Relaxed structures: Fm-3m NaH(100) on Fd-3m Si(111)

8 cells of NaH(100) on 7 of Si(111), with [01-1] along [1-21]; the film is strained by −0.1% and −1.2% in the plane and +0.4% along its normal. The learned potential PET-MAD placed the film on the substrate, for up to three pairs of terminations. DFT then relaxed up to 6 Å on each side of the interface, with the rest of the substrate held and the rest of the film rigid, and the same atoms of each slab alone.

The interface (71 H, 64 Na and 112 Si atoms), relaxed in r2SCAN+rVV10:
247
Lattice="0 6.6516 0 -13.441 -3.3258 0 0 0 57.6" pbc="T T F"
H -13.43 -3.32 6.861
H -11.509 0.006 6.861
H -7.669 0.006 6.861
H -3.829 0.006 6.861
H -9.589 3.332 6.861
H -5.749 3.332 6.861
H -1.909 3.332 6.861
Si -13.432 -3.322 8.355
Si -11.512 0.004 8.355
Si -7.672 0.004 8.355
Si -3.832 0.004 8.355
Si -9.592 3.33 8.355
Si -5.752 3.33 8.355
Si -1.911 3.33 8.355
Si -11.513 -2.215 9.111
Si -13.433 1.111 9.111
Si -9.593 1.111 9.111
Si -5.753 1.111 9.111
Si -1.913 1.111 9.111
Si -7.673 4.437 9.111
Si -3.833 4.437 9.111
Si -11.512 -2.214 11.46
Si -13.432 1.112 11.46
Si -9.591 1.112 11.46
Si -5.751 1.112 11.46
Si -1.911 1.112 11.46
Si -7.671 4.438 11.46
Si -3.831 4.438 11.46
Si -13.431 -1.106 12.239
Si -9.591 -1.106 12.239
Si -5.751 -1.106 12.239
Si -11.511 2.22 12.239
Si -7.671 2.22 12.239
Si -3.831 2.22 12.239
Si -1.911 5.546 12.239
Si -9.601 -1.109 14.586
Si -5.76 -1.109 14.586
Si -11.521 2.217 14.586
Si -7.681 2.217 14.586
Si -3.84 2.217 14.586
Si 0 2.217 14.586
Si -1.92 5.543 14.586
Si -11.521 0 15.37
Si -7.681 0 15.37
Si -3.84 0 15.37
Si 0 0 15.37
Si -9.601 3.326 15.37
Si -5.76 3.326 15.37
Si -1.92 3.326 15.37
Si -11.521 0 17.722
Si -7.681 0 17.722
Si -3.84 0 17.722
Si 0 0 17.722
Si -9.601 3.326 17.722
Si -5.76 3.326 17.722
Si -1.92 3.326 17.722
Si -11.521 -2.217 18.506
Si -9.601 1.109 18.506
Si -5.76 1.109 18.506
Si -1.92 1.109 18.506
Si -7.681 4.434 18.506
Si -3.84 4.434 18.506
Si 0 4.434 18.506
Si -11.521 -2.217 20.858
Si -9.601 1.109 20.858
Si -5.76 1.109 20.858
Si -1.92 1.109 20.858
Si -7.681 4.434 20.858
Si -3.84 4.434 20.858
Si 0 4.434 20.858
Si -9.601 -1.109 21.641
Si -5.76 -1.109 21.641
Si -11.521 2.217 21.641
Si -7.681 2.217 21.641
Si -3.84 2.217 21.641
Si 0 2.217 21.641
Si -1.92 5.543 21.641
Si -9.601 -1.109 23.993
Si -5.76 -1.109 23.993
Si -11.521 2.217 23.993
Si -7.681 2.217 23.993
Si -3.84 2.217 23.993
Si 0 2.217 23.993
Si -1.92 5.543 23.993
Si -11.521 0 24.777
Si -7.681 0 24.777
Si -3.84 0 24.777
Si 0 0 24.777
Si -9.601 3.326 24.777
Si -5.76 3.326 24.777
Si -1.92 3.326 24.777
Si -11.521 0.002 27.124
Si -7.678 -0.01 27.124
Si -3.85 -0.012 27.124
Si -0.008 0.001 27.124
Si -9.6 3.322 27.131
Si -5.764 3.318 27.127
Si -1.929 3.321 27.131
Si -11.529 -2.215 27.893
Si -9.596 1.097 27.907
Si -5.764 1.099 27.917
Si -1.933 1.097 27.907
Si -7.681 4.428 27.908
Si -3.848 4.427 27.909
Si 0 4.437 27.896
Si -11.463 -2.166 30.242
Si -7.676 4.493 30.247
Si -3.858 4.493 30.248
Si -0.071 4.486 30.246
Si -9.585 1.002 30.263
Si -5.767 0.984 30.276
Si -1.947 0.999 30.262
Si -11.494 2.231 30.897
Si -7.676 2.239 30.904
Si -3.857 2.239 30.902
Si -0.039 2.23 30.896
Si -9.584 -1.174 31.235
Si -5.767 -1.193 31.24
Si -1.951 5.476 31.239
H -11.376 2.348 32.434
H -3.848 2.31 32.447
H -0.15 2.344 32.436
H -7.687 2.31 32.451
Na -9.379 0.983 33.45
Na -2.131 1.022 33.435
Na -5.758 1.172 33.388
Na -12.011 -2.009 33.579
Na -12.925 1.314 33.598
Na -8.758 -1.829 33.977
Na -2.672 4.882 34.026
Na -5.726 5.099 34.167
H -7.474 -0.051 34.33
H -11.233 -0.028 34.255
H -4.02 -0.034 34.335
H -0.298 -0.035 34.253
H -9.099 -1.963 36.324
H -2.398 4.699 36.347
Na -10.856 -0.178 36.474
Na -7.457 -0.123 36.547
H -5.747 4.732 36.462
Na -0.643 6.481 36.484
H -12.403 -1.879 36.643
Na -4.045 -0.114 36.557
H -12.537 1.449 36.639
H -9.162 1.487 36.605
H -2.338 1.493 36.612
Na -7.433 3.046 36.643
Na -4.064 3.049 36.643
H -5.751 1.495 36.666
Na -10.838 3.07 36.67
Na -0.658 3.07 36.673
Na -12.47 -1.875 38.994
Na -9.11 -1.875 38.994
H -10.79 -0.212 38.994
H -7.43 -0.212 38.994
H -4.069 -0.212 38.994
Na -12.47 1.451 38.994
Na -9.11 1.451 38.994
Na -5.75 1.451 38.994
Na -2.389 1.451 38.994
H -10.79 3.114 38.994
H -7.43 3.114 38.994
H -4.069 3.114 38.994
H -0.709 3.114 38.994
Na -5.75 4.777 38.994
Na -2.389 4.777 38.994
H -0.709 6.44 38.994
H -12.47 -1.875 41.384
H -9.11 -1.875 41.384
Na -10.79 -0.212 41.384
Na -7.43 -0.212 41.384
Na -4.069 -0.212 41.384
H -12.47 1.451 41.384
H -9.11 1.451 41.384
H -5.75 1.451 41.384
H -2.389 1.451 41.384
Na -10.79 3.114 41.384
Na -7.43 3.114 41.384
Na -4.069 3.114 41.384
Na -0.709 3.114 41.384
H -5.75 4.777 41.384
H -2.389 4.777 41.384
Na -0.709 6.44 41.384
Na -12.47 -1.875 43.773
Na -9.11 -1.875 43.773
H -10.79 -0.212 43.773
H -7.43 -0.212 43.773
H -4.069 -0.212 43.773
Na -12.47 1.451 43.773
Na -9.11 1.451 43.773
Na -5.75 1.451 43.773
Na -2.389 1.451 43.773
H -10.79 3.114 43.773
H -7.43 3.114 43.773
H -4.069 3.114 43.773
H -0.709 3.114 43.773
Na -5.75 4.777 43.773
Na -2.389 4.777 43.773
H -0.709 6.44 43.773
H -12.47 -1.875 46.162
H -9.11 -1.875 46.162
Na -10.79 -0.212 46.162
Na -7.43 -0.212 46.162
Na -4.069 -0.212 46.162
H -12.47 1.451 46.162
H -9.11 1.451 46.162
H -5.75 1.451 46.162
H -2.389 1.451 46.162
Na -10.79 3.114 46.162
Na -7.43 3.114 46.162
Na -4.069 3.114 46.162
Na -0.709 3.114 46.162
H -5.75 4.777 46.162
H -2.389 4.777 46.162
Na -0.709 6.44 46.162
Na -12.46 -1.869 48.542
Na -9.1 -1.869 48.542
H -10.786 -0.204 48.535
H -7.425 -0.204 48.535
H -4.065 -0.204 48.535
Na -12.46 1.457 48.542
Na -9.1 1.457 48.542
Na -5.74 1.457 48.542
Na -2.38 1.457 48.542
H -10.786 3.122 48.535
H -7.425 3.122 48.535
H -4.065 3.122 48.535
H -0.705 3.122 48.535
Na -5.74 4.783 48.542
Na -2.38 4.783 48.542
H -0.705 6.448 48.535
H -12.472 -1.871 50.938
H -9.111 -1.871 50.938
Na -10.787 -0.212 50.918
Na -7.427 -0.212 50.918
Na -4.067 -0.212 50.918
H -12.472 1.455 50.938
H -9.111 1.455 50.938
H -5.751 1.455 50.938
H -2.391 1.455 50.938
Na -10.787 3.114 50.918
Na -7.427 3.114 50.918
Na -4.067 3.114 50.918
Na -0.707 3.114 50.918
H -5.751 4.781 50.938
H -2.391 4.781 50.938
Na -0.707 6.44 50.918

The strained slab of Fm-3m NaH(100) alone (64 H and 64 Na atoms), relaxed in r2SCAN+rVV10:
128
Lattice="0 6.6516 0 -13.441 -3.3258 0 0 0 30.24" pbc="T T F"
Na -12.479 -1.883 6.783
Na -9.115 -1.88 6.785
H -10.799 -0.216 6.768
H -7.441 -0.214 6.769
H -4.08 -0.22 6.764
Na -12.473 1.446 6.782
Na -9.112 1.446 6.786
Na -5.751 1.436 6.785
Na -2.395 1.444 6.783
H -10.797 3.111 6.77
H -7.433 3.117 6.772
H -4.081 3.107 6.768
H -0.718 3.111 6.764
Na -5.763 4.757 6.781
Na -2.394 4.768 6.779
H -0.719 6.437 6.767
H -12.48 -1.878 9.166
H -9.12 -1.878 9.167
Na -10.796 -0.22 9.159
Na -7.436 -0.224 9.167
Na -4.074 -0.226 9.163
H -12.479 1.447 9.167
H -9.118 1.446 9.17
H -5.758 1.445 9.17
H -2.397 1.442 9.165
Na -10.797 3.106 9.168
Na -7.435 3.101 9.165
Na -4.078 3.103 9.164
Na -0.71 3.102 9.164
H -5.756 4.772 9.168
H -2.398 4.767 9.168
Na -0.72 6.428 9.163
Na -12.476 -1.886 11.533
Na -9.116 -1.886 11.533
H -10.796 -0.223 11.533
H -7.436 -0.223 11.533
H -4.075 -0.223 11.533
Na -12.476 1.44 11.533
Na -9.116 1.44 11.533
Na -5.755 1.44 11.533
Na -2.395 1.44 11.533
H -10.796 3.103 11.533
H -7.436 3.103 11.533
H -4.075 3.103 11.533
H -0.715 3.103 11.533
Na -5.755 4.766 11.533
Na -2.395 4.766 11.533
H -0.715 6.429 11.533
H -12.476 -1.886 13.922
H -9.116 -1.886 13.922
Na -10.796 -0.223 13.922
Na -7.436 -0.223 13.922
Na -4.075 -0.223 13.922
H -12.476 1.44 13.922
H -9.116 1.44 13.922
H -5.755 1.44 13.922
H -2.395 1.44 13.922
Na -10.796 3.103 13.922
Na -7.436 3.103 13.922
Na -4.075 3.103 13.922
Na -0.715 3.103 13.922
H -5.755 4.766 13.922
H -2.395 4.766 13.922
Na -0.715 6.429 13.922
Na -12.476 -1.886 16.311
Na -9.116 -1.886 16.311
H -10.796 -0.223 16.311
H -7.436 -0.223 16.311
H -4.075 -0.223 16.311
Na -12.476 1.44 16.311
Na -9.116 1.44 16.311
Na -5.755 1.44 16.311
Na -2.395 1.44 16.311
H -10.796 3.103 16.311
H -7.436 3.103 16.311
H -4.075 3.103 16.311
H -0.715 3.103 16.311
Na -5.755 4.766 16.311
Na -2.395 4.766 16.311
H -0.715 6.429 16.311
H -12.476 -1.886 18.7
H -9.116 -1.886 18.7
Na -10.796 -0.223 18.7
Na -7.436 -0.223 18.7
Na -4.075 -0.223 18.7
H -12.476 1.44 18.7
H -9.116 1.44 18.7
H -5.755 1.44 18.7
H -2.395 1.44 18.7
Na -10.796 3.103 18.7
Na -7.436 3.103 18.7
Na -4.075 3.103 18.7
Na -0.715 3.103 18.7
H -5.755 4.766 18.7
H -2.395 4.766 18.7
Na -0.715 6.429 18.7
Na -12.466 -1.879 21.08
Na -9.106 -1.879 21.08
H -10.791 -0.215 21.074
H -7.431 -0.214 21.074
H -4.071 -0.215 21.074
Na -12.466 1.447 21.08
Na -9.106 1.447 21.08
Na -5.746 1.447 21.08
Na -2.385 1.447 21.08
H -10.791 3.111 21.074
H -7.431 3.111 21.074
H -4.071 3.111 21.074
H -0.711 3.111 21.074
Na -5.746 4.773 21.08
Na -2.385 4.773 21.08
H -0.711 6.437 21.074
H -12.478 -1.881 23.476
H -9.117 -1.881 23.476
Na -10.793 -0.223 23.457
Na -7.433 -0.223 23.457
Na -4.073 -0.223 23.457
H -12.478 1.445 23.476
H -9.117 1.445 23.476
H -5.757 1.445 23.476
H -2.397 1.445 23.476
Na -10.793 3.103 23.457
Na -7.433 3.103 23.457
Na -4.073 3.103 23.457
Na -0.713 3.103 23.457
H -5.757 4.77 23.476
H -2.397 4.77 23.476
Na -0.713 6.429 23.457
